Relaxed structures from a DFT study of interstitial H in amorphous In-Ga-Zn oxide (In:Ga:Zn = 3:2:1)

They can include metastable forms and reference structures, such as a clean host or a free molecule. Learned potentials proposed many of the starting structures, and made any amorphous part.

A periodic cell (Ga24HIn36O102Zn12, charge +1), relaxed in HSE06:
175
Lattice="12.9798 0 0 0 12.9798 0 0 0 12.9798" pbc="T T T"
O 2.332 3.307 0.024
In 1.536 10.914 0.007
O 1.861 6.738 0.085
O 3.601 11.221 0.156
O 4.508 4.975 0.293
In 8.061 3.25 0.521
In 8.274 7.543 0.464
Ga 10.102 1.14 0.61
O 0.47 9.242 0.598
O 8.24 0.996 0.744
In 10.935 5.066 0.696
In 4.545 2.939 0.761
O 4.288 8.583 0.857
Zn 4.044 0.007 1.112
Ga 0.915 3.742 1.132
O 8.94 5.5 1.091
O 12.067 6.802 1.183
O 11.159 12.777 1.229
O 10.127 2.873 1.287
Ga 5.735 5.77 1.528
In 9.85 10.849 1.463
In 0.258 0.419 1.57
Zn 2.865 7.464 1.591
Ga 4.612 10.165 1.692
O 9.409 8.723 1.796
O 0.813 11.438 1.895
O 0.057 2.377 2.047
O 6.777 4.122 2.018
O 2.422 0.503 2.129
O 5.437 1.492 2.125
O 5.355 11.854 2.07
In 7.076 0.148 2.346
O 1.535 4.89 2.485
O 4.259 6.317 2.61
O 6.929 6.774 2.664
In 0.075 9.476 2.671
O 8.393 11.564 2.734
O 3.964 3.47 2.75
O 11.467 4.81 2.888
O 11.201 10.463 2.941
In 0.045 6.276 3.024
O 1.548 7.869 2.991
O 3.192 10.405 2.968
In 11.334 2.789 3.204
In 8.236 5.204 3.222
O 5.797 9.558 3.174
Ga 3.19 4.997 3.361
Ga 10.083 8.193 3.495
Ga 1.798 11.859 3.498
In 3.375 1.66 3.554
Zn 6.14 2.855 3.555
O 10.436 0.933 3.82
O 11.911 7.983 3.835
O 0.194 0.099 3.943
In 5.6 7.643 3.957
O 7.481 1.332 4.139
In 7.554 10.24 4.134
O 9.492 6.534 4.246
In 4.627 11.362 4.202
In 11.341 12.045 4.2
O 9.353 3.638 4.359
O 0.925 10.434 4.397
O 3.064 12.762 4.609
In 2.477 9.041 4.66
Ga 9.125 1.783 4.755
Zn 10.908 5.242 4.849
O 9.163 9.178 4.769
O 6.683 4.324 4.878
O 3.87 7.553 4.94
O 6.459 11.837 4.894
O 4.888 1.896 5.005
O 1.954 2.404 5.014
Ga 0.458 1.376 5.246
O 3.192 4.862 5.211
O 12.92 5.631 5.166
O 12.166 2.7 5.291
Zn 12.682 7.566 5.698
O 6.585 8.47 5.657
O 3.907 10.267 5.801
In 6.362 0.591 6.017
In 1.231 4.189 6.037
Zn 8.447 7.763 6.02
O 11.206 11.429 6.137
In 5.031 3.703 6.186
Zn 3.078 1.094 6.329
O 1.475 8.043 6.257
In 8.279 4.129 6.378
O 9.434 1.915 6.577
In 3.422 6.584 6.655
O 10.461 4.752 6.772
O 11.097 7.744 6.812
O 1.02 0.589 6.862
O 7.932 6.121 6.916
O 6.693 2.414 6.967
O 4.506 12.974 7.249
Ga 5.832 8.713 7.322
Ga 4.272 11.145 7.348
O 7.829 12.607 7.271
O 3.64 2.721 7.422
In 11.28 2.868 7.377
In 10.676 9.731 7.477
In 12.546 12.204 7.537
O 5.081 5.327 7.582
O 8.59 9.312 7.614
O 2.067 5.399 7.67
Zn 1.515 9.293 7.671
O 0.382 3.139 7.792
Ga 10.846 6.239 7.85
O 4.102 8.189 7.824
Ga 9.493 0.349 7.868
O 5.95 10.485 7.891
O 11.334 0.848 8.132
O 12.761 10.212 8.15
Ga 7.822 10.973 8.161
Ga 6.716 5.896 8.337
O 2.754 10.692 8.312
O 7.955 3.992 8.523
O 9.807 11.55 8.515
Ga 7.231 2.299 8.734
O 6.57 7.752 8.719
Ga 0.859 1.676 8.821
Zn 4.264 1.093 8.916
In 3.01 3.994 8.952
O 12.161 5.841 9.044
Zn 0.983 6.388 9.058
O 9.631 6.615 9.21
O 8.696 1.271 9.32
O 1.563 8.194 9.363
O 0.679 12.784 9.362
O 10.738 3.372 9.534
O 2.56 1.932 9.604
In 8.35 8.305 9.601
O 10.697 8.998 9.628
O 5.866 1.696 9.732
Ga 2.131 11.681 9.707
In 3.59 8.394 9.817
O 7.991 10.411 10.093
In 9.056 4.833 10.19
O 7.135 5.726 10.2
In 12.772 9.531 10.22
Zn 10.009 10.832 10.345
O 3.621 12.511 10.317
O 1.442 4.911 10.357
Ga 9.794 2.102 10.527
O 0.148 2.108 10.589
O 4.076 4.234 10.648
In 12.407 4.255 10.665
Ga 10.742 7.26 10.771
O 4.739 9.642 10.996
O 1.552 10.479 10.963
In 12.35 0.145 11.125
O 11.715 11.188 11.106
O 4.282 7.007 11.217
O 12.43 7.786 11.315
O 8.811 3.275 11.541
In 5.768 5.025 11.498
O 10.714 5.484 11.483
Ga 4.482 11.4 11.494
Zn 5.889 1.242 11.583
O 9.145 7.889 11.56
In 2.21 1.693 11.66
O 10.569 1.017 11.756
Ga 7.277 10.709 11.782
O 6.138 12.153 11.807
In 2.795 5.331 11.935
Ga 5.286 8.201 12.32
O 6.256 3.052 12.42
O 0.976 0.117 12.508
O 4.088 1.232 12.531
O 8.865 11.397 12.616
O 6.852 9.219 12.72
O 12.661 4.227 12.845
H 8.625 12.335 12.775
O 6.42 6.641 12.944
Ga 0.219 7.536 12.954

A periodic cell (Ga24HIn36O102Zn12, charge +1), relaxed in r2SCAN:
175
Lattice="12.9798 0 0 0 12.9798 0 0 0 12.9798" pbc="T T T"
O 2.355 3.288 0.065
O 1.866 6.743 0.115
O 3.578 11.17 0.198
O 4.491 4.971 0.302
In 8.251 7.567 0.546
Ga 10.053 1.101 0.567
In 8.178 3.369 0.569
O 0.422 9.241 0.574
In 4.567 2.939 0.733
In 10.977 5.064 0.709
O 8.215 1.193 0.809
O 4.271 8.563 0.885
O 8.944 5.442 1.11
Zn 4.037 12.97 1.089
O 10.256 2.871 1.227
Ga 0.935 3.747 1.176
O 12.047 6.832 1.214
O 11.171 12.801 1.212
In 9.906 10.847 1.327
Ga 5.725 5.754 1.53
In 0.243 0.426 1.567
Zn 2.859 7.461 1.622
Ga 4.607 10.162 1.7
O 9.398 8.704 1.863
O 0.803 11.431 1.891
O 6.739 4.115 2.011
O 2.428 0.482 2.115
O 5.426 1.504 2.082
O 0.121 2.385 2.113
O 5.338 11.869 2.082
In 7.087 0.163 2.282
O 1.55 4.918 2.506
O 4.278 6.322 2.627
O 6.952 6.789 2.627
O 8.409 11.57 2.6
O 3.972 3.482 2.741
In 0.051 9.486 2.663
O 11.491 4.812 2.901
O 11.169 10.463 2.919
O 1.542 7.892 2.994
O 3.189 10.408 2.989
In 0.047 6.299 3.057
In 11.329 2.779 3.189
O 5.807 9.563 3.158
In 8.216 5.204 3.273
Ga 3.203 5 3.372
In 3.389 1.659 3.527
Zn 6.154 2.837 3.539
Ga 10.088 8.194 3.536
Ga 1.805 11.861 3.487
O 10.461 0.917 3.843
O 0.195 0.091 3.941
O 11.918 8.004 3.882
In 5.612 7.647 3.953
In 7.618 10.253 4.027
O 7.494 1.332 4.132
In 4.663 11.364 4.206
In 11.34 12.003 4.234
O 9.38 3.615 4.341
O 9.505 6.524 4.275
O 0.898 10.461 4.416
O 3.078 12.761 4.613
In 2.469 9.068 4.66
Ga 9.144 1.763 4.77
O 9.172 9.195 4.806
O 6.721 4.326 4.874
Zn 10.921 5.237 4.854
O 3.858 7.564 4.919
O 6.52 11.822 4.87
O 4.917 1.903 4.979
O 1.969 2.393 5.006
Ga 0.459 1.37 5.232
O 3.201 4.851 5.22
O 12.913 5.658 5.194
O 12.197 2.727 5.318
Zn 12.663 7.598 5.74
O 6.574 8.45 5.661
O 3.942 10.265 5.814
In 6.427 0.567 6.004
In 1.193 4.17 6.027
Zn 8.444 7.828 6.092
In 5.031 3.713 6.155
O 11.14 11.484 6.214
Zn 3.075 1.067 6.282
O 1.473 8.046 6.261
In 8.318 4.124 6.391
O 9.43 1.903 6.604
In 3.372 6.593 6.627
O 10.459 4.739 6.771
O 11.085 7.765 6.849
O 1.047 0.596 6.862
O 7.949 6.131 6.917
O 6.657 2.386 7.002
O 4.549 0.041 7.227
Ga 5.757 8.743 7.281
Ga 4.285 11.193 7.348
O 7.876 12.544 7.303
O 3.631 2.73 7.407
In 11.288 2.847 7.404
O 5.051 5.317 7.587
In 10.667 9.737 7.62
In 12.604 12.177 7.553
O 2.031 5.404 7.657
Zn 1.57 9.318 7.656
O 8.588 9.272 7.673
O 0.406 3.136 7.824
Ga 10.827 6.238 7.849
O 4.017 8.221 7.796
Ga 9.54 0.253 7.919
O 5.93 10.496 7.89
O 11.362 0.814 8.184
O 12.787 10.183 8.153
Ga 6.695 5.919 8.289
O 2.735 10.78 8.264
Ga 7.811 10.929 8.261
O 7.964 3.986 8.533
Zn 4.34 1.324 8.736
Ga 7.285 2.28 8.733
O 6.463 7.755 8.682
O 9.818 11.505 8.717
Ga 0.913 1.657 8.804
In 2.984 4.028 8.953
O 12.162 5.765 8.994
Zn 0.943 6.395 9.036
O 9.641 6.642 9.227
O 8.697 1.225 9.327
O 1.554 8.18 9.34
O 0.76 12.781 9.381
O 10.732 3.357 9.533
O 2.622 1.895 9.597
In 8.235 8.248 9.667
Ga 2.243 11.72 9.741
O 5.883 1.794 9.803
In 3.583 8.309 9.815
O 10.741 9.012 9.754
O 7.831 10.307 10.101
In 9.061 4.848 10.199
O 7.156 5.807 10.155
In 12.866 9.491 10.236
O 1.442 4.923 10.347
O 3.815 12.422 10.373
Ga 9.79 2.083 10.521
O 0.195 2.123 10.585
Zn 10.072 10.791 10.618
O 4.061 4.186 10.669
In 12.405 4.255 10.655
Ga 10.726 7.294 10.808
O 1.734 10.421 10.944
O 4.785 9.482 10.997
In 12.372 0.153 11.105
O 11.929 11.151 11.178
Zn 5.535 0.684 11.269
O 4.259 6.947 11.254
O 12.48 7.696 11.295
In 5.676 5.245 11.418
O 8.758 3.245 11.505
O 10.721 5.472 11.495
H 6.558 2.8 11.565
O 9.096 7.81 11.603
Ga 4.49 11.169 11.562
O 10.587 1.011 11.734
In 2.199 1.721 11.656
Ga 7.457 10.67 11.898
O 6.132 11.972 11.943
In 2.737 5.281 11.98
O 6.323 3.314 12.354
Ga 5.302 8.192 12.376
O 9.176 11.079 12.399
O 1.009 0.124 12.506
O 4.115 1.238 12.504
O 12.74 4.275 12.848
O 6.841 9.224 12.848
O 6.412 6.644 12.946
Ga 0.213 7.517 12.965
In 1.476 10.92 12.952

A periodic cell (Ga24HIn36O102Zn12, charge +1), relaxed in HSE06:
175
Lattice="12.9798 0 0 0 12.9798 0 0 0 12.9798" pbc="T T T"
O 2.34 3.296 0.051
O 1.87 6.755 0.091
O 3.574 11.177 0.22
O 4.495 4.964 0.303
In 8.266 7.562 0.506
Ga 10.058 1.115 0.555
In 8.179 3.375 0.557
O 0.429 9.251 0.589
In 4.568 2.943 0.738
In 10.977 5.064 0.708
O 8.222 1.204 0.804
O 4.279 8.579 0.899
O 8.947 5.443 1.101
Zn 4.035 12.978 1.115
O 10.248 2.876 1.222
Ga 0.921 3.745 1.171
O 12.062 6.817 1.199
O 11.173 12.816 1.197
In 9.898 10.853 1.325
Ga 5.725 5.749 1.547
In 0.24 0.424 1.574
Zn 2.858 7.458 1.617
Ga 4.597 10.171 1.727
O 9.404 8.692 1.829
O 0.808 11.443 1.893
O 6.753 4.108 2.015
O 2.427 0.49 2.139
O 5.434 1.508 2.069
O 0.109 2.377 2.1
O 5.341 11.87 2.108
In 7.084 0.177 2.255
O 1.549 4.922 2.489
O 4.264 6.313 2.625
O 8.381 11.572 2.564
O 3.955 3.468 2.734
O 6.924 6.755 2.682
In 0.041 9.494 2.666
O 11.525 4.797 2.88
O 11.17 10.494 2.903
In 0.051 6.303 3.042
O 1.53 7.901 2.989
O 3.191 10.416 3.012
In 11.324 2.772 3.177
O 5.801 9.559 3.18
In 8.217 5.192 3.27
Ga 3.196 4.99 3.366
In 3.379 1.666 3.547
Zn 6.166 2.82 3.545
Ga 10.066 8.166 3.509
Ga 1.807 11.868 3.492
O 10.47 0.91 3.86
O 11.902 8.005 3.855
O 0.2 0.095 3.953
In 5.597 7.651 3.973
In 7.605 10.279 3.991
O 7.498 1.301 4.13
O 9.523 6.496 4.238
In 4.652 11.36 4.233
In 11.361 12.005 4.239
O 9.401 3.605 4.295
O 0.897 10.459 4.397
O 3.081 12.766 4.616
In 2.454 9.066 4.668
O 9.112 9.164 4.748
Ga 9.142 1.771 4.755
Zn 10.941 5.223 4.831
O 6.765 4.274 4.904
O 3.835 7.564 4.916
O 6.504 11.797 4.904
O 4.918 1.909 4.977
O 1.965 2.396 5.021
Ga 0.455 1.378 5.242
O 3.204 4.848 5.214
O 12.934 5.658 5.176
O 12.19 2.723 5.311
Zn 12.665 7.601 5.718
O 6.53 8.395 5.703
O 3.906 10.276 5.828
In 6.424 0.559 6.001
In 1.214 4.184 6.027
Zn 8.413 7.84 6.09
In 5.054 3.697 6.173
O 11.187 11.443 6.198
Zn 3.066 1.061 6.295
O 1.466 8.068 6.269
In 8.355 4.125 6.396
O 9.397 1.961 6.586
In 3.407 6.584 6.627
O 10.488 4.746 6.761
O 1.036 0.59 6.863
O 7.985 6.122 6.923
O 11.107 7.775 6.859
O 6.599 2.336 7.045
O 4.536 0.033 7.236
Ga 5.766 8.727 7.329
O 7.886 12.55 7.293
O 3.628 2.749 7.419
In 11.292 2.852 7.385
Ga 4.282 11.185 7.362
O 5.092 5.338 7.534
O 8.608 9.293 7.65
In 10.685 9.741 7.62
In 12.596 12.183 7.557
O 2.053 5.41 7.658
Zn 1.562 9.316 7.684
O 0.412 3.128 7.808
Ga 10.836 6.244 7.844
O 4.042 8.18 7.838
Ga 9.531 0.26 7.925
O 5.933 10.492 7.89
O 11.342 0.821 8.111
O 12.787 10.201 8.181
Ga 7.818 10.935 8.242
Ga 6.718 5.924 8.281
O 2.752 10.763 8.303
O 7.999 3.955 8.51
Zn 4.366 1.359 8.722
Ga 7.289 2.272 8.742
O 6.524 7.753 8.706
O 9.828 11.511 8.694
Ga 0.916 1.662 8.812
In 2.952 4.021 8.966
O 12.157 5.79 9.013
Zn 0.949 6.393 9.037
O 9.643 6.629 9.22
O 8.706 1.225 9.333
O 1.555 8.182 9.368
O 0.753 12.791 9.379
O 10.749 3.352 9.528
O 2.622 1.901 9.608
In 8.298 8.282 9.642
O 10.72 9.011 9.742
O 5.894 1.792 9.827
In 3.57 8.3 9.838
Ga 2.23 11.721 9.754
O 7.136 5.727 10.136
O 7.849 10.325 10.085
In 9.059 4.842 10.185
In 12.845 9.512 10.249
O 1.432 4.917 10.355
O 3.785 12.422 10.415
Ga 9.797 2.093 10.518
O 0.197 2.119 10.583
Zn 10.058 10.812 10.605
O 4.052 4.232 10.651
In 12.4 4.256 10.659
Ga 10.735 7.273 10.796
O 4.745 9.484 11.016
O 1.69 10.448 10.967
In 12.384 0.16 11.124
O 11.907 11.176 11.152
Zn 5.512 0.676 11.28
O 4.273 6.956 11.27
O 12.459 7.737 11.31
In 5.671 5.255 11.429
O 8.768 3.254 11.501
O 10.722 5.464 11.486
H 6.533 2.812 11.558
O 9.098 7.79 11.575
Ga 4.475 11.168 11.582
O 10.598 1.022 11.725
In 2.199 1.72 11.662
Ga 7.455 10.667 11.882
O 6.124 11.957 11.937
In 2.736 5.276 11.984
O 6.324 3.321 12.353
Ga 5.299 8.196 12.388
O 9.167 11.067 12.404
O 1.008 0.136 12.517
O 4.104 1.251 12.521
O 12.722 4.26 12.844
O 6.856 9.204 12.808
O 6.414 6.642 12.971
Ga 0.218 7.533 12.965
In 1.486 10.923 12.972

A periodic cell (Ga24HIn36O102Zn12, charge +1), relaxed in r2SCAN:
175
Lattice="12.9798 0 0 0 12.9798 0 0 0 12.9798" pbc="T T T"
O 6.389 6.708 0.008
Ga 0.207 7.529 0
O 2.346 3.358 0.059
O 1.859 6.762 0.096
O 3.656 11.275 0.108
O 4.431 5.067 0.349
In 8.084 3.304 0.54
Ga 10.074 1.111 0.596
In 8.255 7.557 0.579
O 0.433 9.267 0.581
In 10.943 5.047 0.706
O 8.234 1.145 0.841
In 4.545 3.013 0.828
O 4.199 8.614 0.831
Zn 4.109 0.085 1.017
O 8.924 5.463 1.11
O 10.212 2.888 1.244
Ga 0.929 3.753 1.185
O 12.045 6.822 1.221
O 11.211 12.812 1.228
In 9.927 10.859 1.327
In 0.313 0.437 1.581
Ga 5.722 5.782 1.567
Zn 2.856 7.455 1.606
Ga 4.625 10.178 1.664
O 2.477 0.791 1.858
O 9.4 8.713 1.879
O 0.915 11.451 1.924
O 5.345 11.881 2.037
O 5.431 1.514 2.105
O 0.082 2.399 2.108
O 6.742 4.149 2.058
In 7.097 0.163 2.328
O 1.556 4.908 2.529
O 6.968 6.812 2.642
O 8.447 11.571 2.63
O 4.273 6.369 2.654
In 0.055 9.455 2.661
O 4.033 3.535 2.829
O 11.439 4.818 2.922
O 11.207 10.469 2.903
O 1.539 7.853 2.995
O 3.193 10.352 2.969
In 0.027 6.266 3.064
O 5.817 9.562 3.129
In 11.308 2.779 3.193
In 8.232 5.205 3.257
Ga 3.204 5.041 3.412
In 3.364 1.669 3.489
Ga 10.087 8.185 3.547
Zn 6.132 2.856 3.568
Ga 1.741 11.745 3.597
O 10.421 0.927 3.826
O 0.187 0.048 3.938
O 11.914 7.982 3.884
In 5.625 7.658 3.964
In 7.623 10.236 4.028
O 7.475 1.344 4.148
In 4.65 11.359 4.159
In 11.277 12.021 4.214
O 9.482 6.529 4.317
O 9.343 3.624 4.396
O 0.879 10.348 4.465
O 3.039 12.748 4.483
In 2.495 8.985 4.648
Ga 9.122 1.762 4.793
O 9.194 9.201 4.817
O 6.508 11.827 4.812
O 6.654 4.347 4.893
Zn 10.899 5.219 4.891
O 4.865 1.842 4.995
O 1.957 2.378 4.994
O 3.901 7.518 4.972
Ga 0.453 1.345 5.225
O 12.897 5.62 5.206
O 12.179 2.692 5.313
O 3.182 4.84 5.253
O 6.6 8.469 5.65
Zn 12.665 7.562 5.737
O 3.904 10.258 5.753
In 6.395 0.535 6.001
In 1.188 4.139 6.046
Zn 8.455 7.784 6.073
In 5.013 3.665 6.171
O 11.123 11.482 6.197
Zn 3.086 1.073 6.262
O 1.485 7.974 6.256
In 8.275 4.131 6.389
O 9.462 1.837 6.614
In 3.369 6.555 6.67
O 1.065 0.535 6.812
O 10.442 4.714 6.806
O 6.731 2.387 6.917
O 7.902 6.117 6.937
O 11.106 7.727 6.869
O 4.507 12.932 7.161
Ga 5.782 8.693 7.281
Ga 4.258 11.11 7.317
O 7.855 12.519 7.29
O 3.659 2.646 7.431
In 11.276 2.809 7.419
In 12.599 12.173 7.533
Zn 1.52 9.264 7.63
In 10.661 9.712 7.594
O 5.012 5.238 7.679
O 2.051 5.334 7.689
O 8.584 9.229 7.657
O 0.389 3.08 7.816
O 4.031 8.205 7.791
Ga 9.537 0.227 7.902
Ga 10.868 6.201 7.88
O 5.921 10.456 7.872
O 12.775 10.171 8.137
O 11.361 0.778 8.217
Ga 7.808 10.894 8.232
Ga 6.678 5.856 8.337
O 2.719 10.685 8.255
O 7.891 3.979 8.558
Ga 7.284 2.229 8.674
O 6.451 7.71 8.688
O 9.785 11.469 8.687
Zn 4.241 1.007 8.829
Ga 0.923 1.666 8.857
In 3.107 3.985 8.95
O 12.213 5.713 9.01
Zn 0.998 6.344 9.059
O 9.667 6.606 9.242
O 8.717 1.22 9.306
O 1.55 8.15 9.337
O 0.749 12.781 9.364
O 10.732 3.343 9.547
O 5.927 1.478 9.621
O 2.621 1.909 9.649
In 8.239 8.188 9.637
O 10.735 8.982 9.737
Ga 2.18 11.656 9.703
In 3.579 8.375 9.806
O 7.83 10.25 10.078
In 9.065 4.814 10.208
O 7.193 5.835 10.199
In 12.857 9.461 10.226
O 3.75 12.428 10.223
O 1.537 4.875 10.356
Ga 9.781 2.062 10.533
O 0.183 2.116 10.622
Zn 10.08 10.763 10.576
O 4.237 4.05 10.681
In 12.422 4.249 10.675
Ga 10.704 7.294 10.842
O 1.718 10.384 10.946
O 4.777 9.565 10.994
In 12.351 0.133 11.102
O 11.917 11.134 11.125
Zn 5.329 2.292 11.166
O 4.277 6.954 11.21
H 6.505 12.706 11.2
O 12.46 7.697 11.315
Ga 4.523 11.323 11.448
O 8.782 3.236 11.526
In 5.758 5.267 11.52
O 10.717 5.476 11.505
O 9.074 7.844 11.619
In 2.156 1.718 11.725
O 10.576 0.99 11.75
O 6.261 11.992 11.812
Ga 7.534 10.555 11.878
In 2.775 5.301 11.984
O 4.127 1.37 12.426
Ga 5.265 8.234 12.357
O 9.214 11.039 12.386
O 0.991 0.075 12.489
O 6.255 3.364 12.458
O 12.721 4.271 12.857
O 6.79 9.266 12.902
In 1.557 10.916 12.965

A periodic cell (Ga24HIn36O102Zn12, charge +1), relaxed in HSE06:
175
Lattice="12.9798 0 0 0 12.9798 0 0 0 12.9798" pbc="T T T"
O 6.39 6.707 0.033
Ga 0.213 7.542 0.002
O 2.332 3.368 0.06
O 1.863 6.771 0.079
O 3.648 11.287 0.116
O 4.433 5.064 0.355
In 8.087 3.311 0.531
In 8.268 7.553 0.543
Ga 10.079 1.127 0.581
O 0.446 9.274 0.593
In 10.944 5.05 0.711
O 8.24 1.161 0.829
In 4.552 3.02 0.836
O 4.206 8.63 0.843
Zn 4.098 0.095 1.036
O 8.931 5.474 1.11
O 10.203 2.895 1.245
Ga 0.915 3.757 1.186
O 12.061 6.808 1.214
O 11.212 12.829 1.209
In 9.919 10.87 1.322
In 0.312 0.44 1.586
Ga 5.723 5.779 1.585
Zn 2.853 7.457 1.605
Ga 4.61 10.19 1.686
O 9.407 8.702 1.846
O 2.474 0.801 1.883
O 0.92 11.464 1.917
O 5.437 1.519 2.095
O 0.067 2.396 2.094
O 6.758 4.145 2.062
O 5.341 11.883 2.056
In 7.091 0.18 2.292
O 1.552 4.912 2.524
O 8.408 11.571 2.579
O 4.259 6.363 2.655
O 6.942 6.786 2.692
In 0.043 9.46 2.661
O 4.027 3.528 2.828
O 11.463 4.803 2.913
O 11.206 10.501 2.883
O 1.524 7.862 2.993
O 3.192 10.36 2.985
In 0.028 6.269 3.058
O 5.806 9.558 3.146
In 11.305 2.77 3.186
In 8.229 5.199 3.256
Ga 3.199 5.034 3.411
In 3.357 1.677 3.505
Ga 10.064 8.16 3.521
Zn 6.139 2.843 3.576
Ga 1.745 11.75 3.59
O 10.431 0.916 3.838
O 0.194 0.056 3.93
O 11.896 7.984 3.863
In 5.604 7.663 3.981
In 7.61 10.26 3.983
O 7.479 1.311 4.141
In 4.64 11.355 4.18
In 11.309 12.021 4.22
O 9.493 6.507 4.291
O 9.343 3.616 4.379
O 0.874 10.351 4.44
O 3.043 12.75 4.476
In 2.474 8.987 4.655
Ga 9.121 1.758 4.781
O 9.131 9.174 4.759
O 6.491 11.795 4.847
O 6.672 4.305 4.918
Zn 10.911 5.203 4.879
O 4.863 1.839 4.998
O 1.954 2.384 5.004
O 3.871 7.518 4.965
Ga 0.453 1.349 5.224
O 12.915 5.617 5.196
O 12.171 2.682 5.301
O 3.184 4.837 5.253
Zn 12.665 7.562 5.72
O 6.558 8.409 5.686
O 3.87 10.265 5.761
In 6.391 0.525 5.996
In 1.206 4.148 6.047
Zn 8.424 7.783 6.063
In 5.03 3.645 6.19
O 11.169 11.445 6.181
Zn 3.077 1.064 6.272
O 1.478 7.994 6.267
In 8.293 4.116 6.392
O 9.443 1.864 6.602
In 3.391 6.548 6.667
O 1.06 0.506 6.78
O 10.466 4.714 6.802
O 6.711 2.353 6.933
O 7.927 6.096 6.939
O 11.13 7.733 6.886
O 4.502 12.921 7.169
Ga 5.794 8.674 7.324
Ga 4.258 11.099 7.324
O 7.856 12.525 7.286
O 3.665 2.647 7.449
In 11.279 2.807 7.4
In 12.597 12.184 7.533
O 8.605 9.244 7.633
In 10.681 9.716 7.596
O 5.038 5.24 7.655
O 2.075 5.332 7.693
Zn 1.512 9.262 7.66
O 0.393 3.058 7.792
O 4.056 8.162 7.829
Ga 9.528 0.238 7.9
Ga 10.881 6.199 7.881
O 5.924 10.445 7.87
O 11.348 0.783 8.163
O 12.777 10.193 8.165
Ga 7.816 10.898 8.211
Ga 6.699 5.849 8.334
O 2.735 10.672 8.285
O 7.925 3.95 8.537
Ga 7.287 2.217 8.675
O 6.51 7.7 8.709
O 9.791 11.474 8.659
Zn 4.253 1.008 8.836
Ga 0.922 1.691 8.89
In 3.111 3.983 8.96
O 12.217 5.725 9.028
Zn 1.01 6.338 9.065
O 9.674 6.594 9.239
O 8.723 1.218 9.31
O 1.553 8.153 9.366
O 0.746 12.806 9.357
O 10.747 3.341 9.545
O 5.93 1.494 9.64
In 8.299 8.218 9.608
O 2.621 1.925 9.669
O 10.719 8.983 9.728
Ga 2.168 11.665 9.704
In 3.571 8.362 9.823
O 7.85 10.262 10.06
In 9.066 4.806 10.197
O 7.178 5.761 10.189
In 12.838 9.482 10.239
O 3.731 12.433 10.238
O 1.539 4.872 10.368
Ga 9.787 2.071 10.527
O 0.182 2.125 10.634
Zn 10.07 10.785 10.559
O 4.234 4.077 10.683
In 12.418 4.258 10.684
Ga 10.709 7.28 10.838
O 4.738 9.568 11.007
O 1.677 10.423 10.96
In 12.364 0.142 11.124
O 11.9 11.163 11.099
Zn 5.324 2.313 11.179
O 4.289 6.962 11.226
H 6.492 12.693 11.183
O 12.44 7.737 11.333
O 8.795 3.243 11.525
In 5.755 5.278 11.536
O 10.718 5.473 11.503
Ga 4.505 11.325 11.453
O 9.073 7.826 11.594
O 10.588 1.003 11.74
In 2.158 1.732 11.738
O 6.254 11.978 11.79
Ga 7.535 10.552 11.859
In 2.776 5.294 11.994
O 4.119 1.395 12.443
Ga 5.262 8.239 12.368
O 9.207 11.028 12.387
O 0.995 0.095 12.498
O 6.258 3.382 12.468
O 12.705 4.266 12.859
O 6.805 9.247 12.861
In 1.56 10.925 12.975
